Relaxed structures: K0.5Na0.5TaO3/LaSc0.25Lu0.75O3 on BiScO3(001)

Each layer is strained to the substrate's lattice, and an alloy is one ordered cell. In a superlattice, the layers' middles were held while the interfaces relaxed.

Bulk LaSc0.25Lu0.75O3, strained in its (001) plane, started from a⁻a⁻c⁺ tilts (LaSc0.25Lu0.75O3), relaxed in r2SCAN:
{"group": "P-1", "cell": {"a": 5.697, "b": 5.697, "c": 8.552, "alpha": 90.07, "beta": 90.24, "gamma": 90.0}, "sites": [["La", "2i", 0.0142, 0.4556, 0.2441], ["La", "2i", 0.484, 0.9579, 0.2452], ["Lu", "1b", 0, 0, 0.5], ["Lu", "1e", 0.5, 0.5, 0], ["Lu", "1h", 0.5, 0.5, 0.5], ["O", "2i", 0.1089, 0.9634, 0.7554], ["O", "2i", 0.1939, 0.6944, 0.4325], ["O", "2i", 0.1941, 0.7056, 0.0574], ["O", "2i", 0.2918, 0.196, 0.0585], ["O", "2i", 0.3055, 0.1939, 0.4324], ["O", "2i", 0.3916, 0.4632, 0.7508], ["Sc", "1a", 0, 0, 0]]}

Bulk LaSc0.25Lu0.75O3, strained in its (001) plane, started from a⁻a⁻c⁻ tilts (LaSc0.25Lu0.75O3), relaxed in r2SCAN:
{"group": "P-1", "cell": {"a": 5.697, "b": 5.697, "c": 8.551, "alpha": 90.09, "beta": 90.23, "gamma": 90.0}, "sites": [["La", "2i", 0.0143, 0.4556, 0.2441], ["La", "2i", 0.4839, 0.9579, 0.2452], ["Lu", "1b", 0, 0, 0.5], ["Lu", "1e", 0.5, 0.5, 0], ["Lu", "1h", 0.5, 0.5, 0.5], ["O", "2i", 0.1091, 0.9633, 0.7554], ["O", "2i", 0.1941, 0.7057, 0.0574], ["O", "2i", 0.1942, 0.6948, 0.4323], ["O", "2i", 0.2917, 0.1962, 0.0586], ["O", "2i", 0.3052, 0.1943, 0.4322], ["O", "2i", 0.3914, 0.4632, 0.7508], ["Sc", "1a", 0, 0, 0]]}

A superlattice of the two layers (5 K, 13 La, 10 Lu, 6 Na, 72 O, 3 Sc and 11 Ta atoms), relaxed in r2SCAN:
120
Lattice="5.697 0 0 0 5.697 0 0.1141 -0.0364 49.5017" pbc="T T T"
Lu 2.904 2.867 -0.004
O 4.754 3.955 0.166
O 0.182 0.096 1.925
K 2.878 5.676 2.026
O 2.546 2.842 2.084
Na 0.126 2.872 2.205
O 4.272 1.446 3.888
Ta 2.956 2.857 3.937
O 4.286 4.267 3.863
Ta 0.114 0.021 3.97
O 1.388 4.3 4.027
O 1.381 1.442 4.072
K 2.883 0.005 5.935
O 5.637 0 5.925
O 2.839 2.866 5.934
Na 0.147 2.854 5.977
Ta 5.697 0 7.893
O 1.412 1.436 7.891
O 4.285 1.436 7.895
Ta 2.849 2.849 7.893
O 1.412 4.261 7.891
O 4.285 4.261 7.896
K 2.848 0 9.867
O 5.7 0 9.867
O 2.845 2.848 9.867
Na 5.699 2.85 9.867
Ta 5.697 0 11.84
O 1.412 1.436 11.842
O 4.285 1.436 11.838
Ta 2.849 2.849 11.84
O 1.412 4.261 11.842
O 4.285 4.261 11.838
K 2.849 0 13.813
O 5.694 0 13.813
O 2.852 2.849 13.813
Na 5.695 2.847 13.813
O 1.383 1.44 15.73
O 1.389 4.263 15.748
Ta 0.087 0.02 15.793
O 4.263 1.442 15.836
Ta 2.916 2.859 15.791
O 4.259 4.252 15.849
Na 0.107 2.965 17.622
K 2.865 0.019 17.725
O 0.132 -0.01 17.768
O 2.641 2.812 17.76
O 4.417 4.136 19.477
O 4.209 1.297 19.612
Ta 2.942 2.969 19.733
Ta 5.686 0.088 19.77
O 1.394 1.428 19.984
O 1.604 4.368 19.966
O 3.275 2.781 21.617
O 5.31 5.512 21.641
Na 5.735 3.038 21.806
La 2.81 0.253 21.869
O 1.192 1.631 23.273
O 1.828 4.704 23.466
Sc 0.089 -0.002 23.83
Lu 2.829 2.866 23.815
O 4.052 1.105 24.145
O 4.599 4.059 24.333
O 0.639 0.228 25.9
La 5.627 2.621 25.874
O 2.252 3.052 25.941
La 2.984 5.468 25.856
O 4.014 1.137 27.459
O 4.615 3.972 27.501
Lu 5.729 0.008 28.09
Lu 2.883 2.85 28.092
O 1.165 1.719 28.709
O 1.759 4.576 28.691
La 2.784 0.231 30.289
O 3.51 2.629 30.253
La 0.124 3.096 30.294
O 5.108 5.481 30.289
O 1.147 1.664 31.906
O 1.704 4.567 31.896
Sc 5.741 -0.014 32.397
Lu 2.892 2.835 32.397
O 4.08 1.102 32.898
O 4.637 4.005 32.888
O 0.673 0.192 34.489
La 5.669 2.579 34.485
O 2.284 3.041 34.528
La 2.992 5.44 34.494
O 4.015 1.086 36.095
O 4.651 3.937 36.096
Lu 5.758 -0.02 36.673
Lu 2.91 2.829 36.673
O 1.168 1.721 37.25
O 1.804 4.572 37.251
O 3.536 2.617 38.818
La 2.827 0.218 38.852
La 0.151 3.079 38.862
O 5.147 5.466 38.857
O 1.741 4.55 40.445
O 1.183 1.65 40.457
Lu 2.933 2.818 40.939
Sc 5.777 5.666 40.937
O 4.676 3.988 41.436
O 4.119 1.086 41.451
O 0.713 0.17 43.025
La 5.715 2.554 43.018
La 3.034 5.414 43.046
O 2.327 3.014 43.06
O 4.049 1.031 44.677
O 4.717 3.887 44.651
Lu 2.946 2.8 45.196
Lu 0.13 5.636 45.185
O 1.887 4.568 45.722
O 1.211 1.687 45.781
O 3.534 2.647 47.317
La 2.905 0.191 47.35
La 0.167 2.998 47.409
O 5.3 5.438 47.396
O 1.306 1.447 48.98
O 1.703 4.484 48.955
O 4.196 0.99 49.474
Ta 5.77 5.634 49.492
